Relaxed structures: Ama2 Sr2GeSe4(100) on F-43m DyNiSb(110)

2 cells of Sr2GeSe4(100) on 3 of DyNiSb(110), with [001] along [1-1-2]; the film is strained by +3.6% and +3.2% in the plane and −2.8% along its normal. The learned potential PET-MAD placed the film on the substrate, for up to three pairs of terminations. DFT then relaxed up to 6 Å on each side of the interface, with the rest of the substrate held and the rest of the film rigid, and the same atoms of each slab alone.

The interface (30 Dy, 8 Ge, 30 Ni, 30 Sb, 32 Se and 16 Sr atoms), relaxed in r2SCAN+rVV10:
146
Lattice="4.4503 6.2937 0 -8.9006 6.2937 0 0 0 56" pbc="T T F"
Dy -2.228 3.194 7.513
Dy 2.222 3.194 7.513
Sb -6.675 6.357 7.454
Sb -2.225 6.357 7.454
Sb 2.225 6.357 7.454
Dy -2.228 9.488 7.513
Ni -0.004 1.507 7.705
Ni -4.454 7.801 7.705
Ni -0.003 7.801 7.705
Sb -4.452 3.159 9.745
Sb -0.002 3.159 9.745
Sb -4.452 9.453 9.745
Ni -2.225 4.696 9.762
Ni 2.225 4.696 9.762
Dy -4.45 6.29 9.768
Dy 0 6.29 9.768
Ni -2.225 10.99 9.762
Dy -4.45 12.584 9.768
Ni 0 1.573 11.998
Dy -2.225 3.147 11.998
Dy 2.225 3.147 11.998
Sb -6.675 6.294 11.998
Sb -2.225 6.294 11.998
Sb 2.225 6.294 11.998
Ni -4.45 7.867 11.998
Ni 0 7.867 11.998
Dy -2.225 9.441 11.998
Dy 0 0 14.224
Sb -4.45 3.147 14.224
Sb 0 3.147 14.224
Ni -6.675 4.72 14.224
Ni -2.225 4.72 14.224
Ni 2.225 4.72 14.224
Dy -4.45 6.294 14.224
Dy 0 6.294 14.224
Sb -4.45 9.441 14.224
Ni 0 1.573 16.449
Dy -2.225 3.147 16.449
Dy 2.225 3.147 16.449
Sb -6.675 6.294 16.449
Sb -2.225 6.294 16.449
Sb 2.225 6.294 16.449
Ni -4.45 7.867 16.449
Ni 0 7.867 16.449
Dy -2.225 9.441 16.449
Dy 0 0 18.674
Sb -4.45 3.147 18.674
Sb 0 3.147 18.674
Ni -6.675 4.72 18.674
Ni -2.225 4.72 18.674
Ni 2.225 4.72 18.674
Dy -4.45 6.294 18.674
Dy 0 6.294 18.674
Sb -4.45 9.441 18.674
Ni 0 1.573 20.899
Dy -2.225 3.147 20.899
Dy 2.225 3.147 20.899
Sb -6.675 6.294 20.899
Sb -2.225 6.294 20.899
Sb 2.225 6.294 20.899
Ni -4.45 7.867 20.899
Ni 0 7.867 20.899
Dy -2.225 9.441 20.899
Sb -4.45 3.146 23.103
Sb -0.003 3.147 23.092
Ni -6.668 4.718 23.118
Ni -2.233 4.734 23.112
Ni 2.229 4.737 23.092
Dy -8.879 6.288 23.139
Dy -4.461 6.285 23.14
Dy -0.015 6.294 23.135
Sb -4.443 9.427 23.111
Ni 0.012 1.569 25.327
Dy -2.209 3.145 25.322
Dy 2.211 3.141 25.291
Sb 2.219 6.311 25.309
Ni -0.004 7.891 25.329
Dy -2.215 9.45 25.341
Sb -6.639 6.304 25.432
Sb -2.27 6.308 25.386
Ni -4.442 7.808 25.389
Ni 2.218 4.743 27.403
Sb -4.462 9.496 27.405
Sb -4.443 3.321 27.487
Sb 0.037 3.257 27.5
Ni -2.228 4.694 27.494
Dy -0.057 0.108 27.641
Ni -6.649 4.724 27.566
Dy -0.012 6.42 27.628
Dy -4.459 6.411 28.003
Se 2.162 6.353 29.348
Se -2.037 6.053 29.55
Se -3.186 11.345 29.753
Sr -2.186 2.972 30.193
Sr -6.069 9.833 30.159
Se -4.963 7.039 31.07
Se -0.598 8.933 31.38
Ge -0.313 6.503 31.531
Ge -7.294 6.621 31.545
Se 0.47 2.457 31.785
Sr -3.076 8.534 33.067
Se -1.777 5.795 33.506
Se -3.352 11.618 33.476
Sr -4.628 4.718 33.648
Sr 1.111 4.46 34.086
Se -5.725 8.06 34.623
Se 0.95 8.06 34.623
Ge -2.727 2.913 36.533
Se -0.381 3.333 36.533
Se -3.778 5.062 36.534
Se 2.898 5.062 36.534
Sr -7.906 6.722 36.536
Sr -1.231 6.722 36.536
Ge -4.952 9.207 36.533
Se -2.606 9.626 36.533
Se -5.724 8.061 38.445
Se 0.951 8.061 38.445
Sr -5.381 4.362 39.036
Sr 1.294 4.362 39.036
Se -1.776 5.268 39.625
Se -4.001 11.562 39.625
Se 0.884 2.436 41.537
Sr -2.312 2.766 41.533
Se -5.251 6.106 41.538
Se 1.424 6.106 41.538
Ge -7.628 6.378 41.536
Ge -0.953 6.378 41.536
Se -1.341 8.73 41.537
Sr -4.537 9.06 41.533
Se -1.775 5.265 43.445
Se -4 11.559 43.445
Sr -5.454 4.329 44.036
Sr 1.387 4.482 44.134
Se -5.859 8.166 44.52
Se 1.081 8.133 44.585
Sr -8.341 6.997 46.097
Se -3.758 5.271 46.378
Sr -1.05 6.697 46.361
Ge -2.764 3.105 46.512
Se -2.78 9.328 46.538
Ge -5.177 9.066 46.594
Se -0.461 3.54 46.695
Se 2.854 4.938 46.878
Se -6.091 7.614 48.239
Se 0.709 8.362 48.39
Sr -5.573 4.554 48.51

The strained slab of Ama2 Sr2GeSe4(100) alone (8 Ge, 32 Se and 16 Sr atoms), relaxed in r2SCAN+rVV10:
56
Lattice="4.4503 6.2937 0 -8.9006 6.2937 0 0 0 32" pbc="T T F"
Sr 1.539 4.267 6.494
Se -1.401 5.147 6.645
Se -4.299 11.039 6.798
Se -5.345 5.993 8.157
Se -1.107 8.721 8.343
Ge -7.677 6.101 8.442
Se 0.685 2.171 8.486
Ge -0.734 6.397 8.526
Se 1.643 6.19 8.647
Sr -2.382 2.927 8.653
Sr -4.137 8.727 8.924
Se -1.724 5.396 10.455
Se -3.863 11.458 10.517
Sr -5.288 4.452 10.904
Sr 1.317 4.274 10.989
Se -5.711 8.043 11.587
Se 0.965 8.043 11.587
Ge -2.713 2.896 13.498
Se -0.366 3.316 13.498
Se -3.763 5.045 13.499
Se 2.912 5.045 13.499
Sr -7.892 6.705 13.5
Sr -1.216 6.705 13.5
Ge -4.938 9.19 13.498
Se -2.592 9.609 13.498
Se -5.71 8.044 15.409
Se 0.966 8.044 15.409
Sr -5.367 4.345 16
Sr 1.308 4.345 16
Se -1.762 5.251 16.59
Se -3.987 11.545 16.59
Se 0.899 2.419 18.501
Sr -2.297 2.749 18.497
Se -5.237 6.089 18.502
Se 1.439 6.089 18.502
Ge -7.614 6.361 18.501
Ge -0.938 6.361 18.501
Se -1.327 8.713 18.501
Sr -4.523 9.043 18.497
Se -1.761 5.248 20.41
Se -3.986 11.542 20.41
Sr -5.439 4.312 21.001
Sr 1.401 4.465 21.098
Se -5.845 8.15 21.485
Se 1.096 8.116 21.549
Sr -8.327 6.98 23.062
Se -3.744 5.254 23.343
Sr -1.036 6.68 23.326
Ge -2.75 3.088 23.477
Se -2.766 9.311 23.502
Ge -5.163 9.049 23.558
Se -0.447 3.523 23.66
Se 2.869 4.921 23.843
Se -6.077 7.597 25.203
Se 0.724 8.345 25.354
Sr -5.558 4.537 25.475
